Relaxed structures from a DFT study of these cases:
- tetrakis(ethylmethylamido)hafnium adsorbed on AlN(0001), with NH2 on three in four of the top Al atoms and NH3 on the rest
- the reaction N-H* + Hf(NEtMe)4 → N-Hf(NEtMe)3* + HNEtMe (Hf(NEtMe)4 = tetrakis(ethylmethylamido)hafnium) on AlN(0001), with NH2 on three in four of the top Al atoms and NH3 on the rest

They can include metastable forms and reference structures, such as a clean host or a free molecule. Learned potentials proposed many of the starting structures, and made any amorphous part.

A slab (Al48C12H68HfN64), relaxed in r2SCAN+rVV10 with the first 57 atoms held:
193
Lattice="10.7517 0 0 -5.3759 9.3113 0 0 0 35" pbc="T T F"
H 1.787 0.009 6
H -0.886 1.552 6
H 1.786 3.095 6
H 7.163 3.113 6
H 4.49 4.656 6
H 1.787 6.216 6
H 7.163 6.199 6
H -0.885 7.759 6
H 1.787 9.303 6
N 7.169 0.002 7.022
N 4.48 1.552 7.023
N 9.854 1.552 7.022
N 1.793 3.106 7.022
N 7.169 3.103 7.022
N -0.896 4.656 7.023
N 4.478 4.656 7.022
N -3.583 6.209 7.023
N 1.793 6.206 7.022
N -0.897 7.76 7.023
N 4.48 7.759 7.023
N -3.583 9.31 7.023
Al 3.621 0.063 7.587
Al 0.896 1.552 7.617
Al 6.199 1.552 7.587
Al 3.62 3.04 7.587
Al -1.755 3.167 7.587
Al 0.823 4.656 7.587
Al 6.272 4.656 7.617
Al -1.755 6.144 7.587
Al 3.62 6.271 7.587
Al 0.896 7.76 7.617
Al 6.199 7.759 7.587
Al 3.621 9.248 7.587
N 3.584 0 9.482
N 8.96 0 9.482
N 0.896 1.552 9.482
N 6.272 1.552 9.482
N -1.792 3.104 9.482
N 3.584 3.104 9.482
N 0.896 4.656 9.482
N 6.272 4.656 9.482
N -1.792 6.208 9.482
N 3.584 6.208 9.482
N -4.48 7.759 9.482
N 0.896 7.759 9.482
Al 1.792 0 10.07
Al 7.168 0 10.07
Al -0.896 1.552 10.07
Al 4.48 1.552 10.07
Al 1.792 3.104 10.07
Al 7.168 3.104 10.07
Al -0.896 4.656 10.07
Al 4.48 4.656 10.07
Al -3.584 6.208 10.07
Al 1.792 6.208 10.07
Al -0.896 7.759 10.07
Al 4.48 7.759 10.07
N 1.791 0.006 11.947
N -0.89 1.552 11.947
N 7.164 3.11 11.947
N 7.164 6.203 11.948
N -0.89 7.758 11.948
N 1.788 9.306 11.947
N 4.478 1.553 11.957
N 1.79 3.103 11.953
N -0.895 4.657 11.957
N 4.482 4.655 11.954
N 1.792 6.211 11.954
N 4.48 7.757 11.958
Al 8.956 0.005 12.554
Al 0.898 1.553 12.582
Al 6.278 1.553 12.554
Al 3.58 3.109 12.57
Al 8.956 3.099 12.555
Al 0.901 4.658 12.57
Al 6.269 4.657 12.586
Al -1.798 6.213 12.559
Al 3.583 6.201 12.572
Al -4.472 7.762 12.559
Al 0.896 7.757 12.584
Al -1.794 9.304 12.558
N 8.956 0.007 14.429
N 6.28 1.552 14.43
N 8.955 3.099 14.43
N -1.803 6.213 14.438
N -4.469 7.767 14.437
N -1.79 9.3 14.436
N 0.899 1.554 14.462
N 3.578 3.103 14.457
N 0.896 4.663 14.457
N 6.267 4.658 14.468
N 3.589 6.203 14.462
N 0.896 7.756 14.466
Al 4.487 1.543 14.967
Al -0.908 4.655 14.97
Al 4.485 7.772 14.968
Al 1.799 0.008 15.074
Al 7.168 0.004 15.069
Al 9.852 1.551 15.067
Al 1.783 3.107 15.09
Al 7.17 3.102 15.072
Al 4.481 4.645 15.1
Al 1.799 6.214 15.096
Al 7.158 6.211 15.076
Al -0.894 7.751 15.076
N 7.105 0.002 16.931
N 1.88 0.082 16.936
N -0.864 1.498 16.927
N 4.517 1.462 16.896
N 1.658 3.149 16.933
N 7.201 3.159 16.934
N 4.516 4.519 16.949
N -1 4.666 16.902
N 7.059 6.243 16.941
N 1.887 6.303 16.94
N -0.873 7.651 16.941
N 4.549 7.847 16.899
H 5.361 0.933 17.186
H 3.654 0.985 17.211
H -0.061 2.062 17.211
H 6.311 3.566 17.228
H -1.885 4.199 17.183
H -0.978 5.649 17.223
H 5.392 7.336 17.214
H 1.817 8.335 17.213
H 4.587 8.846 17.183
H 1.09 0.579 17.333
H 4.567 2.408 17.279
H -0.21 4.142 17.284
H 7.036 5.305 17.329
H 3.705 7.422 17.284
H -0.047 8.094 17.33
H 7.889 0.453 17.388
H 9.107 1.949 17.389
H 7.211 2.255 17.392
H 1.776 4.038 17.399
H 3.691 4.198 17.436
H 2.596 5.776 17.431
H -2.879 6.659 17.383
H -1.636 8.153 17.381
H -3.542 8.485 17.386
H 2.028 2.416 17.522
H 4.987 5.208 17.521
H 1.068 6.37 17.529
H 2.72 7.889 19.196
H 5.427 2.704 19.306
H -0.058 2.907 19.251
H 3.068 1.738 19.537
H 0.309 4.615 19.475
H 4.056 6.79 19.571
H -2.098 4.243 19.739
H 4.346 0.531 19.76
C -0.016 3.71 20.004
H 5.907 5.086 20.041
C 3.217 7.339 20.007
H 0.528 7.356 19.977
C 3.904 1.439 20.176
C 4.941 2.539 20.282
C -1.426 3.939 20.548
N 2.292 6.428 20.65
H 3.638 8.088 20.693
N 4.385 3.782 20.77
C 1.006 7.055 20.927
H 0.717 1.29 20.966
H 5.749 2.21 20.957
H 8.909 3.032 20.988
N 0.992 3.389 21.002
C 5.422 4.781 20.981
H 3.496 1.196 21.16
H -1.431 4.72 21.313
Hf 2.621 4.552 21.411
H 5.009 5.691 21.442
H 0.338 6.301 21.367
H 1.619 9.089 21.396
C 0.739 2.131 21.677
H 6.209 4.413 21.656
C 1.069 8.265 21.856
H 0.063 8.627 22.082
H -0.214 2.124 22.223
H 1.526 1.929 22.408
H 1.566 8.006 22.793
N 2.769 4.583 23.447
H 1.006 5.692 23.501
H 4.671 3.738 23.653
C 1.698 5.21 24.204
C 3.854 4.106 24.278
H 0.462 3.454 24.467
H 2.103 6.022 24.832
H 3.556 3.281 24.939
H 4.254 4.907 24.92
C 0.895 4.249 25.078
H 0.085 4.777 25.586
H 1.52 3.788 25.845

A slab (Al48C12H68HfN64), relaxed in r2SCAN+rVV10 with the first 57 atoms held:
193
Lattice="10.7517 0 0 -5.3759 9.3113 0 0 0 35" pbc="T T F"
H 1.787 0.009 6
H -0.886 1.552 6
H 1.786 3.095 6
H 7.163 3.113 6
H 4.49 4.656 6
H 1.787 6.216 6
H 7.163 6.199 6
H -0.885 7.759 6
H 1.787 9.303 6
N 7.169 0.002 7.022
N 4.48 1.552 7.023
N 9.854 1.552 7.022
N 1.793 3.106 7.022
N 7.169 3.103 7.022
N -0.896 4.656 7.023
N 4.478 4.656 7.022
N -3.583 6.209 7.023
N 1.793 6.206 7.022
N -0.897 7.76 7.023
N 4.48 7.759 7.023
N -3.583 9.31 7.023
Al 3.621 0.063 7.587
Al 0.896 1.552 7.617
Al 6.199 1.552 7.587
Al 3.62 3.04 7.587
Al -1.755 3.167 7.587
Al 0.823 4.656 7.587
Al 6.272 4.656 7.617
Al -1.755 6.144 7.587
Al 3.62 6.271 7.587
Al 0.896 7.76 7.617
Al 6.199 7.759 7.587
Al 3.621 9.248 7.587
N 3.584 0 9.482
N 8.96 0 9.482
N 0.896 1.552 9.482
N 6.272 1.552 9.482
N -1.792 3.104 9.482
N 3.584 3.104 9.482
N 0.896 4.656 9.482
N 6.272 4.656 9.482
N -1.792 6.208 9.482
N 3.584 6.208 9.482
N -4.48 7.759 9.482
N 0.896 7.759 9.482
Al 1.792 0 10.07
Al 7.168 0 10.07
Al -0.896 1.552 10.07
Al 4.48 1.552 10.07
Al 1.792 3.104 10.07
Al 7.168 3.104 10.07
Al -0.896 4.656 10.07
Al 4.48 4.656 10.07
Al -3.584 6.208 10.07
Al 1.792 6.208 10.07
Al -0.896 7.759 10.07
Al 4.48 7.759 10.07
N 1.79 0.007 11.946
N 7.163 6.203 11.945
N -0.889 7.757 11.946
N -0.892 1.548 11.951
N 4.48 1.554 11.957
N 1.786 3.103 11.951
N 7.169 3.109 11.951
N -0.894 4.655 11.958
N 4.483 4.652 11.95
N 1.794 6.213 11.952
N 4.478 7.759 11.958
N 1.788 9.309 11.951
Al 8.954 0.003 12.569
Al 0.895 1.554 12.584
Al 6.278 1.555 12.563
Al 3.575 3.108 12.566
Al 8.962 3.097 12.565
Al 0.902 4.661 12.568
Al 6.27 4.655 12.581
Al -1.798 6.211 12.554
Al 3.586 6.199 12.566
Al -4.474 7.762 12.554
Al 0.898 7.76 12.583
Al -1.793 9.304 12.552
N 6.276 1.562 14.446
N -1.781 3.095 14.448
N -1.804 6.211 14.429
N -4.47 7.768 14.429
N -1.789 9.299 14.426
N 0.895 1.554 14.463
N 3.563 3.1 14.451
N 0.901 4.675 14.454
N 6.27 4.656 14.459
N 3.599 6.194 14.451
N 0.897 7.759 14.462
N 3.572 9.308 14.454
Al 4.476 1.546 14.962
Al -0.9 4.663 14.972
Al 4.489 7.758 14.972
Al 1.802 0.004 15.061
Al 7.153 0.006 15.091
Al 9.857 1.539 15.093
Al 1.768 3.111 15.089
Al 7.179 3.112 15.077
Al 4.486 4.632 15.086
Al 1.812 6.225 15.082
Al 7.16 6.213 15.067
Al -0.898 7.75 15.063
N 6.999 0.05 16.937
N 1.875 0.115 16.918
N 9.885 1.389 16.937
N 4.425 1.476 16.89
N 1.58 3.167 16.933
N 7.297 3.211 16.917
N 4.531 4.443 16.929
N -0.951 4.75 16.904
N 7.029 6.225 16.926
N 1.948 6.366 16.923
N -0.857 7.641 16.925
N 4.587 7.75 16.904
H 1.021 0.575 17.232
H 5.207 0.892 17.212
H 3.517 1.037 17.154
H -1.851 4.36 17.214
H 7.06 5.258 17.247
H -0.887 5.756 17.17
H 5.424 7.183 17.169
H -0.036 8.156 17.243
H 4.702 8.722 17.216
H 4.516 2.428 17.259
H -0.178 4.199 17.286
H 3.719 7.357 17.277
H 7.185 0.905 17.438
H 9.065 1.088 17.441
H 7.957 2.619 17.399
H 6.436 3.281 17.442
H 1.779 4.037 17.406
H 3.673 4.195 17.402
H 2.581 5.748 17.41
H -2.968 6.673 17.432
H -1.627 8.097 17.401
H -3.495 8.554 17.434
H -0.353 2.074 17.477
H 1.894 2.397 17.508
H 5.047 5.096 17.504
H 1.116 6.493 17.483
H 1.975 8.565 17.455
H 3.167 0.599 19.236
H 6.436 4.279 19.291
H -0.394 6.52 19.319
H 8.67 3.419 19.531
H 5.987 6.713 19.541
H -5.118 8.933 19.614
H 1.039 1.203 19.66
H 0.954 5.489 19.828
H 1.137 7.257 19.757
H -0.819 9.02 19.859
H 4.575 5.751 20.014
C 0.444 6.448 20.031
C 3.622 0.198 20.15
C 0.579 0.428 20.277
C 6.472 4.751 20.285
C 5.608 5.997 20.273
C -2.099 3.821 20.557
H -0.308 0.862 20.747
N 7.847 5.027 20.651
H 3.883 1.055 20.794
N -2.629 8.576 20.834
H -1.064 4.016 20.855
H 6.045 4.009 20.984
H 8.264 3.022 21.208
H 5.59 6.481 21.255
C -3.832 9.221 21.343
N -0.031 6.53 21.395
Hf -2.053 6.708 21.475
H 2.673 7.36 21.474
H 1.83 0.755 21.993
H -4.365 8.51 21.987
H 1.455 5.311 22.235
C 0.997 6.304 22.392
C 2.104 7.356 22.406
H 1.683 8.353 22.553
H 2.808 7.155 23.217
H 0.513 6.274 23.372
N -2.586 6.603 23.426
H 7.617 4.604 23.51
H 5.486 5.885 23.544
H -1.817 8.54 23.692
C 7.533 5.502 24.131
C -2.344 7.767 24.261
C 6.06 5.736 24.461
H -3.267 8.224 24.64
H 5.643 4.877 24.99
H -2.667 5.295 25.062
H 5.922 6.614 25.095
H -1.718 7.513 25.129

A slab (Al48C12H68HfN64), relaxed in r2SCAN+rVV10 with the first 57 atoms held:
193
Lattice="10.7517 0 0 -5.3759 9.3113 0 0 0 35" pbc="T T F"
H 1.787 0.009 6
H -0.886 1.552 6
H 1.786 3.095 6
H 7.163 3.113 6
H 4.49 4.656 6
H 1.787 6.216 6
H 7.163 6.199 6
H -0.885 7.759 6
H 1.787 9.303 6
N 7.169 0.002 7.022
N 4.48 1.552 7.023
N 9.854 1.552 7.022
N 1.793 3.106 7.022
N 7.169 3.103 7.022
N -0.896 4.656 7.023
N 4.478 4.656 7.022
N -3.583 6.209 7.023
N 1.793 6.206 7.022
N -0.897 7.76 7.023
N 4.48 7.759 7.023
N -3.583 9.31 7.023
Al 3.621 0.063 7.587
Al 0.896 1.552 7.617
Al 6.199 1.552 7.587
Al 3.62 3.04 7.587
Al -1.755 3.167 7.587
Al 0.823 4.656 7.587
Al 6.272 4.656 7.617
Al -1.755 6.144 7.587
Al 3.62 6.271 7.587
Al 0.896 7.76 7.617
Al 6.199 7.759 7.587
Al 3.621 9.248 7.587
N 3.584 0 9.482
N 8.96 0 9.482
N 0.896 1.552 9.482
N 6.272 1.552 9.482
N -1.792 3.104 9.482
N 3.584 3.104 9.482
N 0.896 4.656 9.482
N 6.272 4.656 9.482
N -1.792 6.208 9.482
N 3.584 6.208 9.482
N -4.48 7.759 9.482
N 0.896 7.759 9.482
Al 1.792 0 10.07
Al 7.168 0 10.07
Al -0.896 1.552 10.07
Al 4.48 1.552 10.07
Al 1.792 3.104 10.07
Al 7.168 3.104 10.07
Al -0.896 4.656 10.07
Al 4.48 4.656 10.07
Al -3.584 6.208 10.07
Al 1.792 6.208 10.07
Al -0.896 7.759 10.07
Al 4.48 7.759 10.07
N 1.789 0.006 11.948
N 1.788 3.1 11.947
N 4.485 4.654 11.947
N 1.79 6.213 11.948
N 7.165 6.203 11.947
N -0.89 7.76 11.948
N -0.894 1.55 11.955
N 4.481 1.553 11.956
N 7.169 3.106 11.954
N -0.896 4.654 11.957
N 4.479 7.761 11.956
N 1.789 9.31 11.954
Al 8.955 0.003 12.57
Al 0.895 1.553 12.585
Al 6.276 1.554 12.57
Al 3.578 3.108 12.559
Al 8.96 3.099 12.572
Al 0.902 4.657 12.559
Al 6.273 4.654 12.58
Al -1.794 6.212 12.556
Al 3.583 6.201 12.556
Al -4.474 7.76 12.556
Al 0.898 7.761 12.583
Al -1.795 9.307 12.556
N 3.572 3.107 14.437
N 0.905 4.662 14.438
N -1.794 6.214 14.432
N 3.587 6.198 14.433
N -4.473 7.759 14.433
N -1.797 9.306 14.432
N 0.893 1.554 14.465
N 6.27 1.559 14.459
N -1.785 3.1 14.461
N 6.273 4.654 14.457
N 0.899 7.762 14.464
N 3.576 9.307 14.459
Al 4.467 1.551 14.977
Al -0.89 4.667 14.979
Al 4.487 7.75 14.976
Al 7.157 0.004 15.092
Al 9.858 1.54 15.09
Al 1.782 3.107 15.079
Al 7.172 3.114 15.086
Al 4.484 4.646 15.063
Al -3.583 6.21 15.069
Al 1.801 6.213 15.067
Al -0.899 7.76 15.07
Al -3.582 9.31 15.074
N 7.028 0.043 16.94
N 1.824 0.054 16.936
N 9.89 1.403 16.936
N 4.371 1.564 16.915
N 1.67 3.136 16.94
N 7.271 3.204 16.931
N 4.508 4.54 16.92
N -0.837 4.751 16.914
N 7.104 6.209 16.931
N 1.881 6.288 16.926
N -0.867 7.708 16.929
N 4.525 7.664 16.913
H 0.936 0.463 17.23
H 3.483 1.1 17.193
H 4.391 2.553 17.221
H -0.003 4.236 17.244
H 7.191 5.235 17.227
H -0.793 5.752 17.191
H 5.37 7.128 17.192
H 3.662 7.188 17.226
H -0.07 8.273 17.23
H 5.159 1.043 17.304
H 1.644 2.202 17.336
H -1.689 4.339 17.299
H 5.328 4.982 17.322
H 1.09 6.798 17.304
H 4.584 8.608 17.298
H 7.156 0.928 17.41
H 9.057 1.075 17.403
H 7.983 2.643 17.376
H 2.458 3.567 17.41
H 3.739 5.026 17.366
H 1.819 5.386 17.387
H -2.865 6.665 17.384
H -1.655 8.147 17.391
H -3.544 8.461 17.393
H -0.417 2.106 17.51
H 6.452 3.236 17.522
H 2.029 8.614 17.517
H -1.82 3.209 19.135
H 3.894 3.756 19.389
H 3.229 6.18 19.434
H 0.427 6.719 19.386
H -2.437 5.413 19.501
H 1.578 8.029 19.688
H -0.331 2.58 19.818
H 4.953 5.946 19.77
H 2.18 2.016 20.018
C -1.271 3.078 20.08
C 0.686 7.52 20.088
H -0.148 8.236 20.056
C 3.944 5.765 20.15
C 3.711 4.278 20.342
H 8.457 1.204 20.487
C -2.12 5.282 20.548
N -0.983 4.384 20.646
N 2.381 3.98 20.825
H -1.867 6.271 20.94
C 8.662 2.157 20.985
C 2.182 2.549 20.981
H 4.459 3.876 21.05
H 7.752 4.931 21.109
H 3.827 6.308 21.092
H 7.703 2.606 21.25
N 0.928 6.98 21.411
H 1.221 2.332 21.472
H 2.961 2.098 21.616
Hf 0.765 4.963 21.571
H 5.59 0.395 21.747
H 9.203 1.948 21.912
H 2.331 8.421 22.008
C 1.387 7.973 22.365
C 0.393 9.101 22.637
H -0.565 8.699 22.974
H -1.932 4.554 23.22
H 1.615 7.458 23.303
H 6.155 0.454 23.413
H 2.841 3.962 23.48
H -1.35 6.203 23.492
N 0.822 4.556 23.579
C -1.524 5.234 23.97
C 2.031 4.05 24.207
C -0.238 4.686 24.56
H 1.872 3.058 24.658
H -2.275 5.377 24.748
H -0.439 3.709 25.032
H 2.373 4.717 25.012
H 0.1 5.346 25.376

A slab (Al48C12H68HfN64), relaxed in r2SCAN+rVV10 with the first 57 atoms held:
193
Lattice="10.7517 0 0 -5.3759 9.3113 0 0 0 35" pbc="T T F"
H 1.787 0.009 6
H -0.886 1.552 6
H 1.786 3.095 6
H 7.163 3.113 6
H 4.49 4.656 6
H 1.787 6.216 6
H 7.163 6.199 6
H -0.885 7.759 6
H 1.787 9.303 6
N 7.169 0.002 7.022
N 4.48 1.552 7.023
N 9.854 1.552 7.022
N 1.793 3.106 7.022
N 7.169 3.103 7.022
N -0.896 4.656 7.023
N 4.478 4.656 7.022
N -3.583 6.209 7.023
N 1.793 6.206 7.022
N -0.897 7.76 7.023
N 4.48 7.759 7.023
N -3.583 9.31 7.023
Al 3.621 0.063 7.587
Al 0.896 1.552 7.617
Al 6.199 1.552 7.587
Al 3.62 3.04 7.587
Al -1.755 3.167 7.587
Al 0.823 4.656 7.587
Al 6.272 4.656 7.617
Al -1.755 6.144 7.587
Al 3.62 6.271 7.587
Al 0.896 7.76 7.617
Al 6.199 7.759 7.587
Al 3.621 9.248 7.587
N 3.584 0 9.482
N 8.96 0 9.482
N 0.896 1.552 9.482
N 6.272 1.552 9.482
N -1.792 3.104 9.482
N 3.584 3.104 9.482
N 0.896 4.656 9.482
N 6.272 4.656 9.482
N -1.792 6.208 9.482
N 3.584 6.208 9.482
N -4.48 7.759 9.482
N 0.896 7.759 9.482
Al 1.792 0 10.07
Al 7.168 0 10.07
Al -0.896 1.552 10.07
Al 4.48 1.552 10.07
Al 1.792 3.104 10.07
Al 7.168 3.104 10.07
Al -0.896 4.656 10.07
Al 4.48 4.656 10.07
Al -3.584 6.208 10.07
Al 1.792 6.208 10.07
Al -0.896 7.759 10.07
Al 4.48 7.759 10.07
N 1.791 0.007 11.946
N 7.163 6.202 11.945
N -0.889 7.757 11.944
N -0.892 1.549 11.952
N 4.482 1.554 11.958
N 1.787 3.103 11.95
N 7.169 3.108 11.952
N -0.894 4.654 11.958
N 4.484 4.651 11.951
N 1.795 6.213 11.951
N 4.478 7.759 11.958
N 1.788 9.31 11.952
Al 8.954 0.003 12.567
Al 0.895 1.554 12.582
Al 6.279 1.556 12.568
Al 3.576 3.107 12.566
Al 8.959 3.096 12.567
Al 0.904 4.66 12.566
Al 6.271 4.653 12.585
Al -1.798 6.212 12.552
Al 3.587 6.198 12.566
Al -4.473 7.761 12.551
Al 0.898 7.76 12.582
Al -1.791 9.304 12.551
N -1.804 6.213 14.426
N -4.469 7.765 14.425
N -1.787 9.298 14.424
N 0.896 1.553 14.461
N 6.277 1.564 14.454
N -1.784 3.095 14.451
N 3.564 3.098 14.451
N 0.904 4.673 14.451
N 6.271 4.653 14.465
N 3.6 6.192 14.451
N 0.898 7.759 14.46
N 3.573 9.307 14.452
Al 4.476 1.544 14.967
Al -0.899 4.665 14.962
Al 4.491 7.757 14.967
Al 1.803 0.002 15.054
Al 7.156 0.004 15.092
Al 9.858 1.539 15.088
Al 1.77 3.108 15.088
Al 7.18 3.113 15.096
Al 4.484 4.629 15.088
Al 1.812 6.225 15.08
Al 7.16 6.213 15.065
Al -0.896 7.75 15.063
N 1.875 0.095 16.913
N 7.007 0.06 16.937
N 9.897 1.395 16.933
N 4.418 1.47 16.895
N 1.582 3.179 16.932
N 7.303 3.216 16.943
N 4.545 4.443 16.929
N -0.937 4.748 16.888
N 7.044 6.229 16.928
N 1.95 6.371 16.919
N -0.848 7.641 16.925
N 4.585 7.76 16.898
H 1.03 0.574 17.221
H 5.205 0.893 17.215
H 3.514 1.024 17.158
H -1.833 4.359 17.207
H 7.081 5.26 17.245
H -0.863 5.75 17.165
H 5.413 7.192 17.178
H -0.027 8.157 17.237
H 4.702 8.733 17.208
H 4.501 2.422 17.264
H -0.158 4.187 17.25
H 3.711 7.374 17.265
H 7.18 0.929 17.421
H 9.072 1.113 17.441
H 7.971 2.64 17.433
H 1.806 4.058 17.378
H 3.707 4.217 17.447
H 2.594 5.771 17.414
H -2.928 6.667 17.404
H -1.618 8.1 17.399
H -3.536 8.516 17.394
H -0.341 2.093 17.457
H 1.879 2.429 17.542
H 6.447 3.299 17.478
H 5.108 5.074 17.483
H 1.127 6.514 17.489
H 1.985 8.59 17.473
H 2.67 1.037 19.19
H 4.191 6.122 19.173
H 0.634 5.117 19.28
H 0.409 0.981 19.421
H -1.027 5.46 19.766
H 0.184 6.756 19.756
H -0.983 3.001 19.893
H 2.62 6.5 19.898
C 0.026 5.693 19.994
H 3.681 2.146 20.122
H 5.505 4.187 20.119
C 3.649 6.205 20.127
C 2.799 1.501 20.177
C 0.427 1.442 20.422
H 9.031 1.527 20.536
C -0.869 2.204 20.633
N 1.617 2.262 20.558
H 4.114 7.036 20.682
H 3.017 0.686 20.889
N 3.698 4.962 20.877
H 0.474 0.598 21.134
C 5.083 4.562 21.07
H 5.684 5.452 21.322
N 0.371 5.334 21.352
Hf 1.946 4.056 21.491
H -0.778 7.881 21.54
H -0.913 2.661 21.626
H 4.741 2.599 21.972
H -1.574 5.564 22.093
H 6.347 3.272 22.239
C 5.287 3.527 22.164
C -0.542 5.869 22.342
C -0.498 7.39 22.474
H 0.508 7.721 22.743
H 4.955 3.913 23.129
H -1.192 7.73 23.246
H 2.073 1.476 23.274
H -0.307 5.413 23.308
N 2.105 3.54 23.44
H 2.535 5.565 23.802
C 2.078 2.233 24.065
H -0.054 2.139 24.416
C 2.393 4.628 24.356
H 3.005 2.079 24.644
H 3.317 4.446 24.926
C 0.874 2.008 24.977
H 1.585 4.808 25.078
H 0.887 0.998 25.392
H 0.867 2.709 25.814

A slab (Al48C12H68HfN64), relaxed in r2SCAN+rVV10 with the first 57 atoms held:
193
Lattice="10.7517 0 0 -5.3759 9.3113 0 0 0 35" pbc="T T F"
H 1.787 0.009 6
H -0.886 1.552 6
H 1.786 3.095 6
H 7.163 3.113 6
H 4.49 4.656 6
H 1.787 6.216 6
H 7.163 6.199 6
H -0.885 7.759 6
H 1.787 9.303 6
N 7.169 0.002 7.022
N 4.48 1.552 7.023
N 9.854 1.552 7.022
N 1.793 3.106 7.022
N 7.169 3.103 7.022
N -0.896 4.656 7.023
N 4.478 4.656 7.022
N -3.583 6.209 7.023
N 1.793 6.206 7.022
N -0.897 7.76 7.023
N 4.48 7.759 7.023
N -3.583 9.31 7.023
Al 3.621 0.063 7.587
Al 0.896 1.552 7.617
Al 6.199 1.552 7.587
Al 3.62 3.04 7.587
Al -1.755 3.167 7.587
Al 0.823 4.656 7.587
Al 6.272 4.656 7.617
Al -1.755 6.144 7.587
Al 3.62 6.271 7.587
Al 0.896 7.76 7.617
Al 6.199 7.759 7.587
Al 3.621 9.248 7.587
N 3.584 0 9.482
N 8.96 0 9.482
N 0.896 1.552 9.482
N 6.272 1.552 9.482
N -1.792 3.104 9.482
N 3.584 3.104 9.482
N 0.896 4.656 9.482
N 6.272 4.656 9.482
N -1.792 6.208 9.482
N 3.584 6.208 9.482
N -4.48 7.759 9.482
N 0.896 7.759 9.482
Al 1.792 0 10.07
Al 7.168 0 10.07
Al -0.896 1.552 10.07
Al 4.48 1.552 10.07
Al 1.792 3.104 10.07
Al 7.168 3.104 10.07
Al -0.896 4.656 10.07
Al 4.48 4.656 10.07
Al -3.584 6.208 10.07
Al 1.792 6.208 10.07
Al -0.896 7.759 10.07
Al 4.48 7.759 10.07
N 1.791 0.007 11.945
N 7.162 6.203 11.946
N -0.889 7.758 11.945
N -0.892 1.549 11.952
N 4.48 1.554 11.959
N 1.787 3.103 11.951
N 7.168 3.108 11.951
N -0.894 4.655 11.957
N 4.483 4.652 11.952
N 1.794 6.213 11.951
N 4.478 7.758 11.957
N 1.787 9.31 11.952
Al 8.954 0.002 12.565
Al 0.896 1.554 12.583
Al 6.277 1.556 12.567
Al 3.576 3.107 12.568
Al 8.959 3.097 12.564
Al 0.904 4.662 12.566
Al 6.271 4.654 12.582
Al -1.798 6.212 12.551
Al 3.586 6.199 12.568
Al -4.474 7.763 12.554
Al 0.898 7.759 12.583
Al -1.793 9.304 12.554
N -1.785 3.096 14.447
N -1.804 6.212 14.424
N -4.47 7.77 14.429
N -1.791 9.298 14.429
N 3.572 9.306 14.449
N 0.897 1.554 14.463
N 6.274 1.563 14.452
N 3.564 3.1 14.453
N 0.902 4.675 14.451
N 6.271 4.654 14.461
N 3.598 6.194 14.454
N 0.897 7.758 14.462
Al 4.473 1.544 14.97
Al -0.9 4.665 14.963
Al 4.49 7.759 14.973
Al 1.802 0.004 15.069
Al 7.155 0.004 15.086
Al 9.856 1.538 15.081
Al 1.768 3.112 15.087
Al 7.179 3.112 15.089
Al 4.487 4.632 15.086
Al 1.81 6.225 15.088
Al 7.16 6.215 15.059
Al -0.899 7.748 15.064
N 7.012 0.047 16.929
N 1.863 0.118 16.93
N 9.883 1.387 16.922
N 4.415 1.469 16.898
N 1.577 3.163 16.932
N 7.291 3.224 16.935
N 4.532 4.442 16.929
N -0.934 4.743 16.892
N 7.028 6.22 16.912
N 1.952 6.359 16.931
N -0.835 7.63 16.922
N 4.581 7.749 16.907
H 0.988 0.552 17.225
H 5.195 0.886 17.221
H 3.512 1.035 17.184
H -1.831 4.349 17.206
H 7.088 5.253 17.229
H -0.861 5.746 17.167
H 5.416 7.184 17.174
H -0.019 8.166 17.219
H 4.688 8.72 17.223
H 4.515 2.417 17.27
H -0.153 4.184 17.252
H 3.711 7.351 17.273
H 7.159 0.91 17.43
H 9.048 1.108 17.414
H 7.933 2.633 17.441
H 1.796 4.023 17.416
H 3.676 4.188 17.401
H 2.593 5.741 17.407
H -3.001 6.7 17.435
H -1.603 8.037 17.442
H -3.48 8.56 17.449
H -0.358 2.081 17.451
H 1.895 2.38 17.488
H 6.428 3.333 17.453
H 5.047 5.097 17.503
H 1.125 6.483 17.501
H 1.987 8.574 17.463
H 5.87 1.834 19.291
H -1.952 5.668 19.346
H 1.206 1.427 19.375
H 6.434 6.137 19.41
H 5.768 0.105 19.545
H -0.438 3.235 19.498
H -0.204 7.413 19.506
H 3.911 3.133 19.573
H -0.379 0.738 19.679
C 5.615 1.068 20.041
C 0.42 1.348 20.14
C -1.822 6.225 20.288
C 6.592 6.699 20.342
N 4.218 1.207 20.42
C -0.136 2.742 20.425
H 0.325 5.96 20.356
C -0.408 6.77 20.364
N -2.821 7.271 20.395
H 5.832 7.482 20.393
C 3.841 2.608 20.541
H 7.626 1.109 20.863
H 2.81 2.705 20.896
H 0.613 3.368 20.916
H -1.012 2.696 21.074
H -1.974 5.482 21.092
Hf -2.541 9.168 21.143
C 6.591 1.183 21.211
H 6.418 6.003 21.179
N 0.97 0.663 21.295
H 4.475 3.159 21.251
H -0.253 7.339 21.289
H 6.484 2.139 21.729
H 6.415 0.385 21.936
H 4.489 9.19 21.93
C -0.004 0.402 22.333
H -0.365 1.317 22.82
H -2.583 6.798 23.089
N -2.01 8.812 23.069
H -4.941 9.083 23.109
H 4.274 1.362 23.25
C -2.224 7.566 23.778
C 3.965 0.536 23.9
H -1.29 7.2 24.233
H 4.888 0.151 24.366
H 2.132 1.492 24.537
H -2.964 7.654 24.584
C 3.039 1.079 24.985
H 3.535 1.87 25.552
H 2.745 0.302 25.691
